Relaxed point defects in Cu2SiO3 (Cmc21)

Each is one defect in a periodic cell, named by the atoms that it adds and removes. Nearby atoms may have rearranged, and its site needn't be the most stable one. Unless it was free, the lattice is the bulk crystal's, which may come from another functional.

Si in place of one O atom (Cu24O35Si13, charge -1, atomic moments summing to 0.8 μB), loosely relaxed in r2SCAN:
72
Lattice="0 0 -10.0987 5.4209 7.8412 -5.0494 5.4209 -7.8412 -5.0494" pbc="T T T"
O 9.178 1.19 -18.081
O 9.528 -0.844 -15.69
O 6.77 1.705 -15.586
O 6.803 -3.517 -15.469
Cu 8.046 -2.077 -15.488
Cu 7.91 3.18 -15.474
Cu 8.287 0.552 -15.438
O 5.534 5.556 -13.765
O 5.299 -4.624 -13.592
O 5.569 0.471 -13.601
O 4.073 -1.598 -13.059
Cu 7.912 -3.215 -12.965
O 6.791 -1.733 -13.003
Cu 8.346 -0.622 -13.001
O 9.566 0.813 -12.946
Cu 7.982 1.9 -12.931
O 6.867 3.433 -12.942
O 4.184 3.536 -12.866
Si 5.193 -5.985 -12.668
Si 5.463 -0.876 -12.684
Si 5.561 4.344 -12.672
O 5.178 -5.605 -11.073
O 5.462 -0.505 -11.098
O 5.625 4.946 -11.147
O 1.229 -0.958 -10.818
Cu 2.762 -2.029 -10.544
Cu 8.254 0.476 -10.474
O 4.069 1.617 -10.519
Cu 7.964 3.131 -10.475
O 6.686 -3.555 -10.442
O 3.953 -3.45 -10.414
Cu 7.924 -2.17 -10.388
O 9.4 -0.994 -10.412
O 6.777 1.659 -10.425
Cu 2.84 3.061 -10.374
Cu 2.427 0.528 -10.177
Si 5.477 6.26 -10.171
Si 5.297 -4.294 -10.104
Si 5.415 0.824 -10.142
O 5.423 0.32 -8.581
O 5.23 5.865 -8.597
O 5.285 -4.774 -8.542
O 4.062 3.595 -8.191
O 6.715 3.8 -8.18
Cu 2.811 -1.125 -8.054
Si 1.495 0.529 -8.094
Cu 8.142 -3.13 -7.855
O 4.438 -2.084 -7.944
Cu 8.294 -0.397 -7.884
Cu 2.953 2.117 -7.877
Cu 7.77 2.345 -7.935
Cu 3.124 -3.476 -7.779
O 6.98 -1.682 -7.807
Si 5.324 4.475 -7.756
Si 5.434 -6.101 -7.588
Si 5.536 -0.982 -7.583
O 5.279 4.717 -6.151
Cu 2.5 0.605 -6.082
O 5.39 -5.631 -6.019
O 5.386 -0.437 -6.04
O 4.033 -3.496 -5.481
Cu 2.894 -1.994 -5.422
Cu 2.757 3.075 -5.401
O 4.035 1.694 -5.219
Si 5.38 6.051 -5.206
Si 5.4 -4.276 -5.091
O 1.462 -0.782 -5.121
Si 5.416 0.905 -5.076
Cu 2.836 -2.983 -2.943
Cu 2.568 -0.427 -2.87
O 1.43 1.059 -2.867
Cu 2.923 2.174 -2.831

Si in place of one Cu atom (Cu23O36Si13, charge +1), loosely relaxed in r2SCAN:
72
Lattice="0 0 -10.0987 5.4209 7.8412 -5.0494 5.4209 -7.8412 -5.0494" pbc="T T T"
O 9.509 0.87 -18.058
O 6.79 -3.691 -15.583
Cu 7.955 -2.222 -15.471
O 9.37 -0.941 -15.462
Cu 8.164 0.478 -15.522
Cu 7.978 3.085 -15.522
O 6.705 1.684 -15.443
O 5.316 -4.753 -13.666
O 5.462 5.781 -13.707
O 5.184 0.481 -13.578
O 9.201 0.974 -13.096
O 4.034 3.586 -13.078
O 6.733 3.65 -13.054
O 6.609 -1.701 -13.005
Cu 8.075 -0.514 -12.97
Cu 7.819 2.197 -12.995
Cu 7.918 -3.063 -12.902
O 3.918 -1.71 -12.861
Si 5.431 -6.11 -12.756
Si 5.369 4.445 -12.742
Si 5.283 -0.877 -12.603
Cu 3.706 1.684 -12.463
Si 2.039 0.53 -11.437
O 5.548 -5.69 -11.182
O 5.418 4.912 -11.188
O 5.321 -0.333 -11.06
O 9.641 -0.95 -10.708
Cu 8.059 -2.061 -10.467
O 1.532 -0.807 -10.498
O 4.084 -3.644 -10.421
O 6.787 -3.47 -10.414
Cu 3.033 -2.083 -10.408
Cu 8.431 0.402 -10.4
O 7.033 1.592 -10.396
O 4.492 2.135 -10.448
Cu 2.75 2.828 -10.435
Cu 7.99 3.213 -10.44
Si 5.488 -4.401 -10.173
Si 5.544 1.005 -10.095
Si 5.347 6.147 -10.144
O 5.58 -4.99 -8.64
O 5.428 5.634 -8.602
O 5.434 0.506 -8.536
O 1.38 0.965 -8.137
O 6.744 3.429 -8.058
Cu 7.958 -3.123 -7.954
O 4.046 -1.645 -8.013
Cu 2.575 -0.459 -7.958
Cu 2.853 2.149 -7.951
Cu 2.831 -3.064 -7.932
O 6.761 -1.685 -7.887
Cu 8.289 -0.556 -7.923
Cu 7.985 2.025 -7.86
O 3.994 3.615 -7.769
Si 5.152 -6.164 -7.623
Si 5.408 -0.85 -7.618
Si 5.447 4.306 -7.648
O 5.17 -5.651 -6.075
O 5.701 4.79 -6.092
O 5.33 -0.446 -6.026
Cu 2.464 0.645 -5.568
O 4.043 -3.39 -5.466
Cu 2.796 -1.992 -5.498
O 3.993 1.737 -5.454
O 1.285 -0.8 -5.31
Cu 2.886 3.23 -5.31
Si 5.539 6.123 -5.187
Si 5.335 -4.301 -5.135
Si 5.321 0.897 -5.092
Cu 2.413 -0.628 -3.39
Cu 2.831 -3.231 -2.918
O 0.874 0.491 -2.536
